Relaxed crystal structures

La3BiO7 (Cmcm), relaxed in HSE06:
{"group": "Cmcm", "cell": {"a": 7.838, "b": 11.157, "c": 7.963}, "sites": [["La", "4a", 0, 0, 0], ["La", "8g", 0.2357, 0.2641, 0.25], ["Bi", "4b", 0, 0.5, 0], ["O", "4c", 0, 0.1351, 0.25], ["O", "4c", 0, 0.4323, 0.25], ["O", "4c", 0, 0.8717, 0.25], ["O", "16h", 0.1966, 0.3767, 0.5274]]}

Bi6MoO12 (P1), relaxed in HSE06:
{"group": "P1", "cell": {"a": 5.591, "b": 5.59, "c": 10.963, "alpha": 89.77, "beta": 91.78, "gamma": 90}, "sites": [["Mo", "1a", -0.0017, 0.0254, -0.0018], ["O", "1a", 0.2065, 0.1983, 0.082], ["O", "1a", 0.8519, 0.838, 0.1017], ["O", "1a", 0.1426, 0.8568, 0.8859], ["O", "1a", 0.7913, 0.2129, 0.9227], ["Bi", "1a", 0.4915, 0.9946, 0.2657], ["Bi", "1a", -0.011, 0.4994, 0.2652], ["Bi", "1a", 0.5125, -0.011, 0.7336], ["Bi", "1a", 1.0186, 0.496, 0.7341], ["Bi", "1a", 0.0034, -0.0083, 0.4817], ["Bi", "1a", 0.5088, 0.484, 0.5174], ["O", "1a", 0.244, 0.2343, 0.3645], ["O", "1a", 0.7517, 0.2317, 0.3607], ["O", "1a", 0.2383, 0.7458, 0.3556], ["O", "1a", 0.7503, 0.7407, 0.3665], ["O", "1a", 0.272, 0.2416, 0.6398], ["O", "1a", 0.7575, 0.2401, 0.6345], ["O", "1a", 0.2692, 0.7291, 0.6336], ["O", "1a", 0.7572, 0.7269, 0.6417]]}
